Relaxed structures: R-3m RbTmS2(0001) on Cmc21 Gd3GaO6(110)

8 cells of RbTmS2(0001) on 3 of Gd3GaO6(110), with [1-100] along [1-10]; the film is strained by +3.5% and +2.6% in the plane and −2.4% along its normal. The learned potential PET-MAD placed the film on the substrate, for up to three pairs of terminations. DFT then relaxed up to 6 Å on each side of the interface, with the rest of the substrate held and the rest of the film rigid, and the same atoms of each slab alone.

The interface (18 Ga, 54 Gd, 108 O, 24 Rb, 48 S and 24 Tm atoms), relaxed in r2SCAN+rVV10:
276
Lattice="0 7.1407 0 -16.3453 0 0 0 0 57.6" pbc="T T F"
O -15.165 6.855 7.133
O -9.717 6.855 7.133
O -4.268 6.855 7.133
O -15.041 2.862 7.384
O -9.593 2.862 7.384
O -4.144 2.862 7.384
Gd -15.886 4.82 7.411
Gd -10.438 4.82 7.411
Gd -4.989 4.82 7.411
Ga -15.855 1.279 7.864
Ga -10.406 1.279 7.864
Ga -4.958 1.279 7.864
O -12.2 1.398 8.183
O -6.751 1.398 8.183
O -1.303 1.398 8.183
O -12.133 4.799 8.654
O -6.684 4.799 8.654
O -1.236 4.799 8.654
Gd -13.396 6.745 8.759
Gd -7.948 6.745 8.759
Gd -2.499 6.745 8.759
O -14.791 4.996 9.218
O -9.342 4.996 9.218
O -3.894 4.996 9.218
Gd -13.578 3.044 9.289
Gd -8.13 3.044 9.289
Gd -2.681 3.044 9.289
O -14.881 1.11 9.535
O -9.433 1.11 9.535
O -3.984 1.11 9.535
O -12.191 6.877 10.64
O -6.743 6.877 10.64
O -1.294 6.877 10.64
Gd -16.337 4.856 10.821
Gd -10.889 4.856 10.821
Gd -5.44 4.856 10.821
O -12.125 2.964 11.024
O -6.676 2.964 11.024
O -1.228 2.964 11.024
O -14.854 3.222 11.311
O -9.405 3.222 11.311
O -3.957 3.222 11.311
Gd -16.086 1.367 11.422
Gd -10.637 1.367 11.422
Gd -5.189 1.367 11.422
O -15.034 6.468 12.032
O -9.585 6.468 12.032
O -4.137 6.468 12.032
Ga -13.208 6.652 12.169
Ga -7.759 6.652 12.169
Ga -2.311 6.652 12.169
O -12.249 5.167 12.78
O -6.8 5.167 12.78
O -1.352 5.167 12.78
Gd -13.377 3.183 12.901
Gd -7.929 3.183 12.901
Gd -2.481 3.183 12.901
O -12.453 0.855 13.241
O -7.005 0.855 13.241
O -1.556 0.855 13.241
O -15.178 1.53 13.78
O -9.729 1.53 13.78
O -4.281 1.53 13.78
Gd -16.102 6.341 14.119
Gd -10.653 6.341 14.119
Gd -5.205 6.341 14.119
O -14.973 4.358 14.241
O -9.524 4.358 14.241
O -4.076 4.358 14.241
Ga -15.932 2.873 14.851
Ga -10.483 2.873 14.851
Ga -5.035 2.873 14.851
O -12.303 3.081 15.018
O -6.854 3.081 15.018
O -1.406 3.081 15.018
Gd -13.377 1.04 15.587
Gd -7.929 1.04 15.587
Gd -2.481 1.04 15.587
O -12.136 6.309 15.77
O -6.688 6.309 15.77
O -1.239 6.309 15.77
O -14.86 6.579 15.986
O -9.412 6.579 15.986
O -3.963 6.579 15.986
Gd -13.629 4.657 16.275
Gd -8.181 4.657 16.275
Gd -2.732 4.657 16.275
O -14.973 2.607 16.435
O -9.524 2.607 16.435
O -4.076 2.607 16.435
O -12.249 1.363 17.548
O -6.8 1.363 17.548
O -1.352 1.363 17.548
Gd -10.905 6.453 17.708
Gd -5.457 6.453 17.708
Gd -0.008 6.453 17.708
O -12.136 4.531 17.997
O -6.688 4.531 17.997
O -1.239 4.531 17.997
O -14.86 4.802 18.213
O -9.412 4.802 18.213
O -3.963 4.802 18.213
Gd -16.102 2.929 18.396
Gd -10.653 2.929 18.396
Gd -5.205 2.929 18.396
O -15.027 0.888 18.965
O -9.579 0.888 18.965
O -4.13 0.888 18.965
Ga -13.208 1.097 19.132
Ga -7.759 1.097 19.132
Ga -2.311 1.097 19.132
O -12.249 6.752 19.743
O -6.8 6.752 19.743
O -1.352 6.752 19.743
Gd -13.377 4.769 19.864
Gd -7.929 4.769 19.864
Gd -2.481 4.769 19.864
O -12.453 2.44 20.204
O -7.005 2.44 20.204
O -1.556 2.44 20.204
O -15.178 3.115 20.742
O -9.729 3.115 20.742
O -4.281 3.115 20.742
Gd -16.102 0.786 21.082
Gd -10.653 0.786 21.082
Gd -5.205 0.786 21.082
O -14.973 5.944 21.203
O -9.524 5.944 21.203
O -4.076 5.944 21.203
Ga -15.937 4.469 21.795
Ga -10.492 4.472 21.792
Ga -5.043 4.471 21.787
O -12.305 4.669 21.975
O -6.855 4.668 21.988
O -1.405 4.666 21.983
Gd -13.386 2.593 22.504
Gd -7.943 2.596 22.52
Gd -2.489 2.597 22.525
O -12.145 0.73 22.709
O -6.697 0.728 22.711
O -1.247 0.727 22.716
O -14.871 0.993 23.003
O -9.418 0.988 22.994
O -3.973 0.988 22.998
Gd -13.63 6.238 23.279
Gd -8.188 6.237 23.282
Gd -2.733 6.235 23.279
O -14.967 4.223 23.366
O -9.523 4.236 23.361
O -4.071 4.234 23.354
O -12.223 2.912 24.397
O -6.771 2.891 24.416
O -1.335 2.899 24.427
Gd -10.9 0.929 24.747
Gd -5.46 0.924 24.736
Gd -0.023 0.92 24.749
O -12.121 6.165 24.927
O -6.697 6.176 24.948
O -1.24 6.152 24.944
Gd -5.295 4.445 25.248
Gd -16.182 4.426 25.274
Gd -10.725 4.428 25.28
O -3.98 6.322 25.447
O -14.871 6.326 25.455
O -9.421 6.325 25.482
O -15.041 2.561 25.943
O -9.54 2.573 25.866
O -4.145 2.581 25.854
Ga -13.228 2.726 25.972
Ga -7.729 2.718 26.026
Ga -2.345 2.722 26.027
O -12.384 1.194 26.583
O -1.558 1.156 26.585
O -6.934 1.183 26.675
O -12.523 4.226 26.831
O -7.043 4.215 26.88
O -1.615 4.211 26.853
Gd -13.23 6.335 26.864
Gd -7.789 6.319 26.907
Gd -2.361 6.3 26.883
Rb -5.036 2.378 28.524
Rb -9.161 2.437 28.695
Rb -0.452 2.432 28.672
Rb -13.021 2.496 28.934
S -8.916 6.966 30.412
S -13.067 6.949 30.466
S -4.849 6.99 30.464
S -0.801 6.992 30.5
S -2.82 3.475 30.581
S -6.944 3.478 30.667
S -15.072 3.538 30.838
S -10.984 3.523 30.815
Tm -6.88 1.056 31.946
Tm -2.839 1.067 31.926
Tm -4.857 4.668 31.944
Tm -15.124 1.05 32.029
Tm -10.977 1.053 32.012
Tm -8.905 4.687 32.023
Tm -0.84 4.693 32.004
Tm -13.042 4.716 32.092
S -13.03 2.216 33.401
S -8.93 2.22 33.379
S -0.819 2.247 33.386
S -4.865 2.255 33.351
S -10.968 5.899 33.437
S -6.886 5.874 33.395
S -2.855 5.865 33.395
S -15.106 5.892 33.453
Rb -15.084 3.472 35.725
Rb -10.998 3.472 35.725
Rb -6.912 3.472 35.725
Rb -2.825 3.472 35.725
Rb -13.041 7.042 35.725
Rb -8.955 7.042 35.725
Rb -4.868 7.042 35.725
Rb -0.782 7.042 35.725
S -15.084 1.089 38.033
S -10.998 1.089 38.033
S -6.912 1.089 38.033
S -2.825 1.089 38.033
S -13.041 4.66 38.033
S -8.955 4.66 38.033
S -4.868 4.66 38.033
S -0.782 4.66 38.033
Tm -13.041 2.282 39.436
Tm -8.955 2.282 39.436
Tm -4.869 2.282 39.436
Tm -0.782 2.282 39.436
Tm -15.084 5.852 39.436
Tm -10.998 5.852 39.436
Tm -6.912 5.852 39.436
Tm -2.825 5.852 39.436
S -15.085 3.474 40.838
S -10.998 3.474 40.838
S -6.912 3.474 40.838
S -2.826 3.474 40.838
S -13.041 7.044 40.838
S -8.955 7.044 40.838
S -4.869 7.044 40.838
S -0.783 7.044 40.838
Rb -15.084 1.092 43.147
Rb -10.998 1.092 43.147
Rb -6.912 1.092 43.147
Rb -2.825 1.092 43.147
Rb -13.041 4.662 43.147
Rb -8.955 4.662 43.147
Rb -4.868 4.662 43.147
Rb -0.782 4.662 43.147
S -13.044 2.271 45.44
S -8.958 2.271 45.44
S -4.872 2.271 45.44
S -0.785 2.271 45.44
S -15.087 5.878 45.443
S -11 5.878 45.443
S -6.914 5.878 45.443
S -2.828 5.878 45.443
Tm -15.089 3.501 46.873
Tm -11.002 3.501 46.873
Tm -6.916 3.501 46.873
Tm -2.83 3.501 46.873
Tm -13.044 7.026 46.931
Tm -8.958 7.026 46.931
Tm -4.872 7.026 46.931
Tm -0.785 7.026 46.931
S -13.044 4.662 48.331
S -8.957 4.662 48.331
S -4.871 4.662 48.331
S -0.785 4.662 48.331
S -15.086 1.122 48.36
S -11 1.122 48.36
S -6.914 1.122 48.36
S -2.827 1.122 48.36
Rb -13.043 2.333 50.39
Rb -8.956 2.333 50.39
Rb -4.87 2.333 50.39
Rb -0.784 2.333 50.39

The strained slab of R-3m RbTmS2(0001) alone (24 Rb, 48 S and 24 Tm atoms), relaxed in r2SCAN+rVV10:
96
Lattice="0 7.1407 0 -16.3453 0 0 0 0 35.84" pbc="T T F"
Rb -13.059 2.247 7.079
Rb -8.973 2.247 7.079
Rb -4.887 2.247 7.079
Rb -0.8 2.247 7.079
S -15.103 3.46 9.059
S -11.016 3.46 9.059
S -6.93 3.46 9.059
S -2.844 3.46 9.059
S -13.059 7.048 9.087
S -8.973 7.048 9.087
S -4.887 7.048 9.087
S -0.8 7.048 9.087
Tm -15.102 1.065 10.501
Tm -11.016 1.065 10.501
Tm -6.93 1.065 10.501
Tm -2.844 1.065 10.501
Tm -13.059 4.692 10.452
Tm -8.973 4.692 10.452
Tm -4.887 4.692 10.452
Tm -0.8 4.692 10.452
S -13.059 2.302 11.883
S -8.973 2.302 11.883
S -4.887 2.302 11.883
S -0.8 2.302 11.883
S -15.103 5.838 11.882
S -11.016 5.838 11.882
S -6.93 5.838 11.882
S -2.844 5.838 11.882
Rb -15.103 3.483 14.209
Rb -11.017 3.483 14.209
Rb -6.93 3.483 14.209
Rb -2.844 3.483 14.209
Rb -13.06 7.053 14.209
Rb -8.973 7.053 14.209
Rb -4.887 7.053 14.209
Rb -0.801 7.053 14.209
S -15.103 1.101 16.517
S -11.017 1.101 16.517
S -6.93 1.101 16.517
S -2.844 1.101 16.517
S -13.06 4.671 16.517
S -8.973 4.671 16.517
S -4.887 4.671 16.517
S -0.801 4.671 16.517
Tm -13.06 2.293 17.919
Tm -8.974 2.293 17.919
Tm -4.887 2.293 17.919
Tm -0.801 2.293 17.919
Tm -15.103 5.863 17.919
Tm -11.017 5.863 17.919
Tm -6.93 5.863 17.919
Tm -2.844 5.863 17.919
S -15.103 3.485 19.322
S -11.017 3.485 19.322
S -6.931 3.485 19.322
S -2.844 3.485 19.322
S -13.06 7.055 19.322
S -8.974 7.055 19.322
S -4.888 7.055 19.322
S -0.801 7.055 19.322
Rb -15.103 1.103 21.631
Rb -11.017 1.103 21.631
Rb -6.93 1.103 21.631
Rb -2.844 1.103 21.631
Rb -13.06 4.673 21.631
Rb -8.973 4.673 21.631
Rb -4.887 4.673 21.631
Rb -0.801 4.673 21.631
S -13.063 2.283 23.924
S -8.976 2.283 23.924
S -4.89 2.283 23.924
S -0.804 2.283 23.924
S -15.105 5.889 23.926
S -11.019 5.889 23.926
S -6.933 5.889 23.926
S -2.846 5.889 23.926
Tm -15.107 3.512 25.357
Tm -11.021 3.512 25.357
Tm -6.935 3.512 25.357
Tm -2.848 3.512 25.357
Tm -13.063 7.037 25.415
Tm -8.977 7.037 25.415
Tm -4.89 7.037 25.415
Tm -0.804 7.037 25.415
S -15.105 1.133 26.844
S -11.019 1.133 26.844
S -6.932 1.133 26.844
S -2.846 1.133 26.844
S -13.062 4.673 26.815
S -8.976 4.673 26.815
S -4.89 4.673 26.815
S -0.803 4.673 26.815
Rb -13.061 2.345 28.874
Rb -8.975 2.345 28.874
Rb -4.888 2.345 28.874
Rb -0.802 2.345 28.874
